Relaxed structures: amorphous W80Hf10Ta10

A learned potential made each cell by melting and quenching, and DFT then relaxed it at 0 K.

A cell of the glass, with its volume free (10 Hf, 10 Ta and 80 W atoms), relaxed in r2SCAN:
100
Lattice="11.97 0 0 0 11.97 0 0 0 11.97" pbc="T T T"
W 2.768 5.999 0.178
Ta 9.523 11.129 0.24
W 10.071 6.209 0.678
W 11.126 1.693 0.805
W 6.675 3.091 0.821
W 0.622 4.342 0.939
W 4.965 10.661 0.941
W 5.216 5.78 1.022
Hf 3.509 3.267 1.066
W 11.247 9.075 1.285
W 8.727 8.547 1.381
W 9.578 3.751 1.595
Ta 6.165 8.29 1.789
W 0.727 6.991 1.931
Ta 3.405 7.915 1.856
W 2.72 0.537 1.977
Hf 8.704 1.084 2.106
W 1.716 9.981 2.115
W 7.203 10.687 2.229
Hf 7.675 5.833 2.27
Hf 5.561 1.15 2.615
W 11.559 11.766 2.629
W 0.926 2.393 2.749
W 2.651 5.098 2.957
W 5.26 4.248 3.139
W 10.364 7.264 3.273
W 4.135 9.976 3.443
W 9.49 10.172 3.411
W 7.647 3.244 3.573
W 11.753 4.745 3.555
W 3.155 2.427 4.01
W 11.906 9.275 4.056
Hf 5.099 7.11 4.195
W 7.95 8.069 4.172
W 10.055 2.387 4.253
Hf 2.076 7.543 4.397
W 9.262 5.148 4.567
Hf 1.853 11.455 4.69
W 6.376 10.051 4.758
Hf 7.772 0.708 4.914
W 4.619 0.027 5.149
W 5.569 2.616 5.21
W 0.393 1.849 5.394
Ta 10.772 11.452 5.426
W 3.841 4.806 5.488
W 6.768 5.313 5.492
W 1.307 4.389 5.745
W 11.599 6.599 5.787
W 9.961 8.571 6.029
W 3.92 9.161 6.05
W 10.788 3.821 6.362
W 8.351 10.526 6.55
W 7.994 3.287 6.598
W 6.96 7.793 6.64
W 0.926 9.442 6.637
W 3.071 2.049 6.671
W 9.34 6.068 7.143
W 2.049 6.972 7.077
W 4.695 6.603 7.279
W 0.565 0.022 7.397
Hf 6.127 0.883 7.467
W 3.354 11.344 7.454
Ta 9.534 1.182 7.585
Ta 5.399 3.807 7.631
Ta 5.997 10.012 7.833
W 2.815 4.518 8.037
Ta 10.431 10.385 8.193
W 0.091 5.285 8.434
W 11.43 7.783 8.387
Hf 0.538 2.595 8.455
W 7.285 5.546 8.673
W 8.475 8.467 8.775
W 9.508 3.656 8.858
W 3.312 9.145 8.911
W 3.835 2.212 9.224
W 5.704 7.803 9.296
W 0.861 10 9.388
W 2.155 0.314 9.538
W 8.128 11.444 9.468
W 2.492 6.75 9.583
Ta 6.729 2.458 9.786
W 9.741 6.21 9.859
W 5.105 11.516 9.913
W 11 0.513 10.026
Ta 4.974 5.112 10.242
W 1.946 4.168 10.486
W 10.082 8.827 10.791
W 11.046 3.849 10.907
W 0.181 6.458 11.139
W 8.981 1.939 11.162
W 7.136 9.679 11.21
W 8.115 4.592 11.283
W 7.439 7.103 11.313
W 4.506 8.228 11.421
W 1.46 1.767 11.543
W 1.611 8.585 11.52
W 2.88 10.823 11.525
W 4.408 1.216 11.634
W 6.929 0.393 11.925
W 0.327 11.23 11.96

A cell of the glass, with its volume free (10 Hf, 10 Ta and 80 W atoms), relaxed in r2SCAN:
100
Lattice="11.9659 0 0 0 11.9659 0 0 0 11.9659" pbc="T T T"
W 2.933 7.939 0.075
W 8.02 10.156 0.423
W 9.319 5.967 0.649
W 0.85 9.366 0.588
Ta 3.481 10.632 0.726
W 2.461 5.151 0.829
W 6.036 11.716 0.799
Ta 10.847 11.197 0.942
W 4.011 1.259 1.379
W 7.932 3.602 1.448
W 5.507 8.77 1.446
W 11.094 2.047 1.486
W 1.807 2.602 1.777
W 11.765 4.7 1.89
Ta 8.646 0.615 2.05
W 4.748 3.795 2.074
W 6.691 5.989 2.167
W 4.042 6.662 2.341
W 10.837 7.671 2.317
W 1.304 7.065 2.421
W 1.515 11.941 2.444
W 8.183 8.068 2.525
Hf 2.794 9.172 3.067
W 9.504 5.415 3.181
W 0.06 9.827 3.232
W 9.51 10.159 3.23
W 6.916 10.574 3.186
Hf 6.25 1.56 3.359
W 2.406 4.644 3.414
W 4.414 11.255 3.404
W 11.191 0.571 3.776
W 9.219 2.665 3.767
W 5.544 8.283 3.993
Hf 3.198 1.839 4.203
W 0.012 3.21 4.219
W 7.072 4.074 4.153
W 4.97 5.369 4.622
W 0.182 5.821 4.64
W 8.504 0.146 4.8
W 7.558 6.578 4.811
W 2.952 6.861 4.947
W 10.071 7.833 5.004
W 0.83 8.358 5.249
Hf 1.898 11.256 5.269
Ta 9.479 4.813 5.694
Ta 7.868 9.374 5.66
W 5.692 11.809 5.725
W 10.753 10.727 5.773
W 2.449 4.038 5.909
W 5.094 3.037 6.005
W 3.576 9.195 5.985
W 7.646 2.243 6.129
W 10.187 1.892 6.323
W 0.822 1.643 6.448
Ta 5.677 7.535 6.594
W 11.916 4.267 6.813
W 6.763 4.715 7.152
W 3.329 1.415 7.261
W 11.105 6.868 7.298
W 1.746 6.535 7.351
W 8.456 7.005 7.38
W 8.366 11.556 7.444
W 4.16 5.479 7.458
Hf 1.064 9.745 7.697
W 6.106 10.074 7.861
W 5.89 1.38 8.023
W 3.721 10.876 8.039
W 10.966 0.081 8.109
W 10.207 9.225 8.108
W 9.449 4.523 8.331
W 2.309 3.478 8.5
W 3.553 8.244 8.687
W 11.447 2.711 8.766
Ta 8.48 1.99 8.998
W 1.456 0.762 9.148
Ta 6.094 6.732 9.202
W 5.13 3.678 9.291
W 0.044 5.318 9.308
W 7.955 8.997 9.412
W 0.516 7.954 9.793
W 9.646 6.697 9.939
W 6.883 11.758 10.012
Hf 2.769 5.79 10.061
W 9.32 11.113 10.145
W 11.833 10.536 10.233
Hf 4.201 0.613 10.341
W 2.418 10.138 10.269
Ta 7.664 4.497 10.497
Hf 5.308 9.38 10.679
Ta 11.029 1.144 10.779
W 10.191 3.901 11.118
Hf 0.872 3.418 11.202
W 3.549 3.162 11.411
W 10.115 8.657 11.535
W 8.508 1.506 11.604
W 7.408 7.544 11.695
W 6.117 2.459 11.765
Hf 5.209 5.709 11.772
W 0.136 6.428 11.827
W 1.528 0.426 11.854

A cell of the glass, with its volume free (10 Hf, 10 Ta and 80 W atoms), relaxed in r2SCAN:
100
Lattice="11.9806 0 0 0 11.9806 0 0 0 11.9806" pbc="T T T"
W 8.342 6.102 0.073
W 7.617 8.784 0.064
W 7.082 11.481 0.292
W 2.572 1.395 0.614
W 10.083 10.495 0.62
W 0.042 8.479 0.834
W 1.17 10.861 0.778
W 6.326 4.265 1.114
W 10.847 5.82 1.083
W 1.614 6.321 1.084
Ta 5.111 8.998 1.243
Ta 4.029 11.319 1.206
W 5.34 1.771 1.355
W 4.193 6.496 1.413
W 11.328 0.803 1.53
W 8.169 1.806 1.892
W 6.701 6.939 1.947
Hf 3.412 3.891 1.989
W 9.423 7.776 2.097
W 2.487 8.813 2.35
W 10.596 3.274 2.465
W 8.304 4.848 2.647
W 7.289 9.575 2.656
W 1.221 2.149 2.813
W 0.751 4.782 3.02
W 11.686 10.032 3
W 9.043 11.411 3.011
W 6.453 0.157 3.267
W 0.227 7.474 3.37
W 1.803 11.449 3.399
W 3.757 1.136 3.703
W 2.786 6.344 3.676
Ta 6.025 2.752 3.948
W 4.398 10.437 3.943
Ta 5.466 5.424 4.014
W 4.967 7.978 4.018
W 11.025 0.497 4.178
Hf 10.274 5.748 4.326
W 8.992 2.442 4.404
W 7.706 7.268 4.424
Hf 9.706 9.166 4.622
W 11.694 3.268 4.886
Hf 2.929 3.753 4.957
W 2.113 8.742 5.058
W 6.879 9.832 5.229
W 1.25 1.245 5.438
W 7.848 4.732 5.359
W 0.987 5.718 5.853
W 8.723 11.755 5.926
W 2.765 11.297 6.024
Hf 5.675 0.333 6.113
W 11.737 8.034 6.092
W 11.835 10.753 6.146
W 3.849 6.422 6.226
W 5.456 4.028 6.488
W 4.294 9.26 6.479
W 7.819 2.257 6.717
W 6.443 7.13 6.706
W 10.614 1.515 6.835
W 3.477 1.833 6.961
W 10.217 4.174 7.019
W 9.4 6.692 6.951
W 1.006 3.147 7.204
W 8.912 9.368 7.259
W 1.838 7.268 7.77
W 7.63 4.758 7.937
W 6.37 9.886 7.89
W 3.092 4.459 8.006
W 1.535 9.793 8.083
Ta 1.117 0.413 8.225
W 4.13 11.641 8.422
W 10.47 11.496 8.566
W 5.547 2.492 8.695
Ta 10.921 8.221 8.679
W 5.247 5.618 8.793
W 0.578 5.09 8.853
Ta 7.204 0.185 8.951
Hf 4.106 8.378 9.106
W 8.694 2.524 9.216
W 11.347 2.641 9.31
Ta 7.628 7.474 9.335
W 2.504 2.253 9.662
Hf 9.94 5.365 9.777
W 8.703 10.088 9.984
W 7.058 4.515 10.426
W 11.908 10.087 10.386
W 2.638 11.166 10.484
Hf 2.905 5.813 10.584
W 0.482 7.022 10.641
W 5.62 10.077 10.604
W 4.791 0.758 10.811
W 9.421 0.502 10.993
Ta 0.183 0.79 10.999
Ta 4.397 3.514 11.145
W 5.628 6.859 11.22
W 9.997 7.991 11.188
W 7.03 2.025 11.331
W 2.803 8.667 11.694
Hf 9.556 3.273 11.882
Hf 0.756 3.678 11.954

A cell of the glass, with its volume free (10 Hf, 10 Ta and 80 W atoms), relaxed in r2SCAN:
100
Lattice="11.9738 0 0 0 11.9738 0 0 0 11.9738" pbc="T T T"
W 8.641 2.238 0.053
W 5.364 5.779 0.136
Ta 6.096 0.987 0.43
W 3.956 3.013 0.445
Ta 10.293 7.23 0.441
W 1.137 7.768 0.374
Ta 3.861 8.39 0.503
W 11.126 10.345 0.706
W 6.224 10.17 0.929
W 1.506 0.966 0.951
W 10.789 1.218 1.023
W 3.816 11.662 1.073
W 8.55 11.601 1.17
W 0.769 3.513 1.476
Ta 2.956 5.335 1.456
W 10.005 4.065 1.576
W 7.744 6.009 1.707
Hf 6.408 3.459 1.98
W 8.748 8.757 2.046
W 0.252 5.952 2.237
Hf 1.535 10.257 2.245
W 5.942 7.852 2.289
W 11.511 8.556 2.768
W 4.333 9.921 2.887
W 2.672 7.491 3.042
W 5.457 0.691 3.059
W 3.44 2.755 3.12
W 10.298 11.078 3.17
Hf 8.771 1.596 3.291
W 9.877 6.529 3.297
Ta 0.313 1.749 3.354
Hf 7.319 10.401 3.703
W 2.583 0.205 3.934
Hf 5.072 5.521 3.948
W 8.24 4.434 3.979
W 1.928 4.744 4.07
W 11.198 4.059 4.326
W 7.512 7.24 4.519
W 6.123 3.009 4.693
W 0.222 7.161 4.807
W 5.061 8.297 4.841
W 2.445 9.408 4.864
W 9.58 8.828 5.056
W 11.926 10.162 5.123
W 4.73 10.909 5.281
W 6.799 0.565 5.541
W 4.129 1.523 5.586
W 2.968 6.86 5.648
W 11.469 1.017 5.683
W 9.291 11.53 5.743
W 9.879 5.692 5.846
W 1.602 2.671 5.901
W 8.749 2.466 6.055
W 3.722 4.26 6.378
W 7 9.766 6.452
W 2.222 11.667 6.51
W 7.287 4.88 6.617
W 0.774 5.594 6.661
W 5.61 6.829 7.084
Ta 11.086 3.425 7.166
Ta 8.342 7.359 7.241
W 10.948 7.972 7.307
W 1.416 8.67 7.323
Ta 6 2.542 7.363
Ta 4.083 9.073 7.513
Hf 11.648 10.918 7.726
W 7.775 0.336 8.046
Hf 5.044 11.709 7.978
W 10.207 1.118 8.228
W 3.332 2.057 8.237
W 2.987 6.417 8.172
W 0.884 1.518 8.309
W 9.134 9.986 8.298
W 1.406 4.255 8.703
W 10.273 5.361 8.747
Hf 8.38 3.167 8.943
W 6.844 8.979 9.023
W 2.271 11.009 8.991
Hf 4.65 4.382 9.301
W 7.175 5.883 9.371
W 0.387 6.784 9.371
W 9.351 7.481 9.793
W 5.849 1.632 9.875
W 4.913 7.357 9.851
W 2.488 8.47 9.915
Hf 11.593 9.347 10.131
Ta 10.966 2.905 10.39
W 7.113 11.246 10.45
W 9.675 0.053 10.502
W 4.674 10.246 10.503
W 0.311 0.377 10.608
W 3.356 0.879 10.607
W 2.744 5.911 10.84
W 1.844 3.058 10.916
W 6.596 3.691 11.177
W 8.873 5.07 11.35
W 8.883 9.562 11.338
W 0.076 5.155 11.448
W 1.943 10.468 11.548
W 7.09 7.723 11.622

A cell of the glass, with its volume free (10 Hf, 10 Ta and 80 W atoms), relaxed in r2SCAN:
100
Lattice="11.9818 0 0 0 11.9818 0 0 0 11.9818" pbc="T T T"
W 5.379 10.162 0.068
W 10.065 2.736 0.236
W 11.027 7.384 0.324
W 3.737 0.69 0.46
W 1.332 5.118 0.52
W 0.87 2.429 0.563
W 8.79 5.185 0.602
Hf 4.8 7.724 0.859
W 10.39 9.925 0.879
W 1.123 11.74 1.164
W 8.552 0.714 1.287
W 3.378 3.345 1.3
Hf 7.862 7.863 1.296
W 6.012 4.821 1.436
W 0.929 9.259 1.794
W 5.923 2.31 2.017
W 11.065 4.604 2.035
W 3.457 10.505 2.101
Ta 3.319 5.845 2.281
W 5.976 11.801 2.412
W 8.562 3.173 2.473
W 0.864 6.827 2.573
W 8.4 10.396 2.817
Hf 11.667 1.65 2.946
W 10.336 7.947 2.94
W 3.148 1.226 2.986
W 5.738 9.357 3.047
W 1.38 3.954 3.235
W 11.082 10.946 3.221
W 8.69 5.721 3.506
W 3.085 8.374 3.535
Hf 5.738 6.495 3.576
W 1.707 11.192 4.067
Ta 4.064 3.753 4.183
W 7.834 8.334 4.286
Hf 8.795 0.83 4.384
W 11.498 5.734 4.497
W 5.634 1.386 4.619
W 10.234 3.276 4.571
W 7.038 3.779 4.649
Hf 0.328 8.739 4.755
W 4.221 10.989 4.849
W 2.441 6.259 5.02
W 9.687 10.049 5.229
W 6.802 10.917 5.512
W 2.733 1.64 5.608
W 5.277 8.234 5.621
Ta 11.691 0.198 5.754
W 9.949 7.45 5.797
W 0.515 3.694 5.874
W 7.528 6.366 5.909
W 5.02 5.459 6.123
W 2.583 8.95 6.178
W 9.785 4.793 6.572
W 5.027 2.98 6.724
Ta 7.677 1.851 6.928
W 5.088 0.426 7.15
Ta 0.51 6.715 7.082
Ta 7.912 8.959 7.207
W 10.34 2.145 7.342
W 2.577 4.281 7.319
Hf 2.261 11.411 7.34
W 9.201 11.58 7.29
W 11.31 9.33 7.502
W 3.423 7.023 7.607
W 4.832 9.68 7.637
W 7.136 4.525 7.703
W 1.052 1.964 7.854
W 6.144 7.039 8.166
W 11.815 4.502 8.444
W 9.331 6.613 8.362
W 6.968 11.208 8.743
Ta 11.471 11.765 8.747
W 3.597 1.893 8.761
W 4.509 4.874 8.949
W 1.949 8.956 8.944
W 6.391 2.511 9.233
Ta 9.037 3.992 9.621
W 1.923 5.994 9.621
W 4.352 11.279 9.63
W 11.641 7.422 9.714
Hf 9.541 9.726 9.757
Hf 8.872 0.969 9.945
W 11.449 2.327 9.951
W 4.245 7.864 10.06
W 6.761 8.76 10.092
Hf 1.73 0.416 10.346
W 2.061 3.401 10.323
Ta 6.566 5.701 10.663
W 8.899 7.102 10.821
W 0.224 9.814 10.832
W 11.216 4.94 11.048
W 4.839 3.016 11.2
Ta 6.243 0.614 11.372
W 3.894 5.46 11.523
W 2.834 9.939 11.524
W 10.97 0.24 11.676
W 7.462 3.018 11.81
W 1.84 7.546 11.805
W 7.971 10.599 11.915

A cell of the glass, with its volume free (10 Hf, 10 Ta and 80 W atoms), relaxed in r2SCAN:
100
Lattice="11.9938 0 0 0 11.9938 0 0 0 11.9938" pbc="T T T"
W 7.629 2.972 0.148
W 7.293 10.474 0.156
W 8.294 7.769 0.26
Ta 6.6 5.383 0.619
W 9.842 10.403 0.716
W 5.831 8.057 0.789
W 2.951 8.555 0.988
Ta 2.919 1.513 1.177
W 3.963 6 1.406
W 0.345 3.266 1.473
Hf 9.803 5.061 1.584
W 0.079 11.885 1.63
Hf 9.975 1.774 1.783
Hf 0.858 6.262 1.751
Hf 4.94 10.78 1.791
Ta 7.17 0.808 2.072
W 5.341 2.935 2.166
W 2.888 3.881 2.473
W 9.666 7.914 2.536
Hf 11.953 9.326 2.688
W 7.322 9.46 2.714
Ta 2.286 11.073 2.81
W 7.37 6.647 2.921
W 7.857 3.761 3.04
W 4.669 8.159 3.243
W 9.514 10.961 3.178
W 1.42 1.779 3.534
W 4.272 0.726 3.705
W 2.768 6.403 3.751
Ta 10.75 3.377 4.089
W 8.821 1.432 4.317
W 11.495 6.88 4.317
W 11.544 0.321 4.421
W 1.107 4.542 4.354
W 2.084 8.881 4.416
W 6.865 11.402 4.503
W 6.209 2.252 4.586
Hf 5.428 5.195 4.641
W 8.849 6.031 4.874
W 4.554 10.18 4.921
W 9.052 8.711 4.956
W 3.504 2.795 5.117
W 6.412 8.069 5.267
W 11.861 9.441 5.736
W 2.22 11.983 5.683
W 9.484 11.321 5.802
W 8.292 3.648 5.924
W 3.953 7.487 5.931
W 0.858 2.313 6.212
W 1.268 7.049 6.282
Ta 4.893 0.433 6.521
W 11.578 4.56 6.461
W 10.207 1.908 6.665
W 2.722 4.747 6.705
W 7.447 1.178 6.784
Ta 10.552 6.975 6.881
W 7.3 10.386 6.934
W 5.611 3.517 7.135
W 2.478 9.724 7.108
W 11.888 11.611 7.31
W 7.817 7.812 7.414
W 3.073 2.063 7.719
W 5.395 6.143 7.712
W 9.932 9.493 7.651
W 7.953 5.324 7.917
Hf 5.216 8.997 8.184
W 2.901 7.128 8.391
W 9.197 11.938 8.476
W 10.313 4.48 8.71
W 0.618 5.829 8.813
Hf 0.358 8.67 8.801
W 0.987 3.317 8.91
W 11.141 1.489 9.119
Hf 8.205 2.652 9.074
Ta 3.969 11.59 9.102
W 3.516 4.435 9.247
W 5.411 2.084 9.334
W 6.65 11.715 9.3
W 9.644 7.336 9.42
W 1.308 11.51 9.5
W 8.128 9.64 9.784
W 6.206 4.593 9.9
W 6.985 7.182 10.046
W 2.862 9.242 10.021
W 10.851 10.655 10.168
W 2.894 1.8 10.408
Ta 4.426 6.778 10.692
W 8.807 5.149 10.784
W 5.15 9.818 10.983
W 1.794 7.03 11.063
Ta 8.882 0.608 11.204
W 10.332 2.987 11.222
W 11.625 5.158 11.252
W 0.506 1.303 11.51
W 2.003 4.163 11.611
W 5.392 0.768 11.672
W 4.586 3.558 11.753
Hf 10.967 7.791 11.799
W 0.758 9.827 11.846
W 2.857 11.284 11.79
